Relaxed crystal structures

BaMn3O6 (P21/c), relaxed in r2SCAN:
{"group": "P2_1/c", "cell": {"a": 8.453, "b": 12.851, "c": 9.42, "beta": 90.6}, "sites": [["Ba", "4e", 0.0196, 0.1879, 0.2582], ["Ba", "4e", 0.4665, 0.1801, 0.2597], ["Mn", "4e", 0.0881, 0.0824, 0.9177], ["Mn", "4e", 0.0879, 0.5768, 0.9177], ["Mn", "4e", 0.2498, 0.5896, 0.5803], ["Mn", "4e", 0.2526, 0.0846, 0.5852], ["Mn", "4e", 0.4155, 0.5826, 0.912], ["Mn", "4e", 0.4159, 0.0869, 0.9211], ["O", "4e", 0.0755, 0.1705, 0.5462], ["O", "4e", 0.0811, 0.5803, 0.4483], ["O", "4e", 0.0815, 0.6076, 0.7139], ["O", "4e", 0.0874, 0.5208, 0.107], ["O", "4e", 0.2448, 0.6705, 0.9542], ["O", "4e", 0.2482, 0.0297, 0.3933], ["O", "4e", 0.2487, 0.0876, 0.0594], ["O", "4e", 0.2497, 0.1264, 0.7887], ["O", "4e", 0.4114, 0.1776, 0.5443], ["O", "4e", 0.4135, 0.5782, 0.4453], ["O", "4e", 0.4153, 0.511, 0.1212], ["O", "4e", 0.4167, 0.625, 0.7004]]}

BaMn3O6 (C2/m), relaxed in r2SCAN+U:
{"group": "C2/m", "cell": {"a": 20.867, "b": 3.997, "c": 5.682, "beta": 98.04}, "sites": [["Ba", "4i", 0.4319, 0, 0.2155], ["Mn", "4i", 0.0633, 0, 0.2822], ["Mn", "4i", 0.2063, 0, 0.3521], ["Mn", "4i", 0.2058, 0, 0.8511], ["O", "2a", 0, 0, 0], ["O", "2c", 0, 0, 0.5], ["O", "4i", 0.1441, 0, 0.5635], ["O", "4i", 0.1453, 0, 0.0741], ["O", "4i", 0.2711, 0, 0.6356], ["O", "4i", 0.2737, 0, 0.1386], ["O", "4i", 0.4357, 0, 0.7186]]}

BaMn3O6 (P21/c), relaxed in r2SCAN+U:
{"group": "P2_1/c", "cell": {"a": 8.515, "b": 12.857, "c": 9.433, "beta": 90.68}, "sites": [["Ba", "4e", 0.0215, 0.1872, 0.2574], ["Ba", "4e", 0.4645, 0.1788, 0.2592], ["Mn", "4e", 0.0877, 0.0826, 0.9168], ["Mn", "4e", 0.0876, 0.5766, 0.9175], ["Mn", "4e", 0.2503, 0.5912, 0.5797], ["Mn", "4e", 0.2513, 0.0854, 0.5839], ["Mn", "4e", 0.4173, 0.5841, 0.9127], ["Mn", "4e", 0.4157, 0.088, 0.9207], ["O", "4e", 0.0737, 0.1717, 0.5459], ["O", "4e", 0.0808, 0.5808, 0.4485], ["O", "4e", 0.0828, 0.6097, 0.7145], ["O", "4e", 0.0873, 0.5207, 0.1073], ["O", "4e", 0.2455, 0.6702, 0.9549], ["O", "4e", 0.2457, 0.0315, 0.3928], ["O", "4e", 0.2485, 0.0863, 0.0589], ["O", "4e", 0.2487, 0.1278, 0.7882], ["O", "4e", 0.4067, 0.1804, 0.5424], ["O", "4e", 0.4138, 0.5785, 0.4451], ["O", "4e", 0.4145, 0.5094, 0.121], ["O", "4e", 0.4175, 0.6272, 0.7001]]}

NaCo3O6 (C2/m), relaxed in r2SCAN:
{"group": "C2/m", "cell": {"a": 4.843, "b": 8.367, "c": 5.764, "beta": 105.93}, "sites": [["Na", "2a", 0, 0, 0], ["Co", "2d", 0, 0.5, 0.5], ["Co", "4h", 0, 0.1673, 0.5], ["O", "4i", 0.2206, 0, 0.6705], ["O", "8j", 0.2237, 0.3346, 0.6715]]}

LiMn3O6 (Cm), relaxed in r2SCAN:
{"group": "Cm", "cell": {"a": 13.631, "b": 2.824, "c": 4.936, "beta": 90.57}, "sites": [["Li", "2a", 0, 0, 0], ["Mn", "2a", 0.1442, 0, 0.3952], ["Mn", "2a", 0.4562, 0, 0.4803], ["Mn", "2a", 0.7945, 0, 0.9307], ["O", "2a", 0.0342, 0, 0.6387], ["O", "2a", 0.224, 0, 0.0897], ["O", "2a", 0.377, 0, 0.7929], ["O", "2a", 0.563, 0, 0.226], ["O", "2a", 0.7042, 0, 0.5654], ["O", "2a", 0.8978, 0, 0.2964]]}

LiMn3O6 (I41/amd), relaxed in r2SCAN:
{"group": "I4_1/amd", "origin": 2, "cell": {"a": 5.771, "c": 24.481}, "sites": [["Li", "8e", 0, 0.25, 0.208], ["Mn", "8c", 0, 0, 0], ["Mn", "16h", 0, -0.0036, 0.3333], ["O", "16h", 0, 0.9877, 0.257], ["O", "16h", 0, 0.0368, 0.0801], ["O", "16h", 0, 0.0281, 0.4117]]}
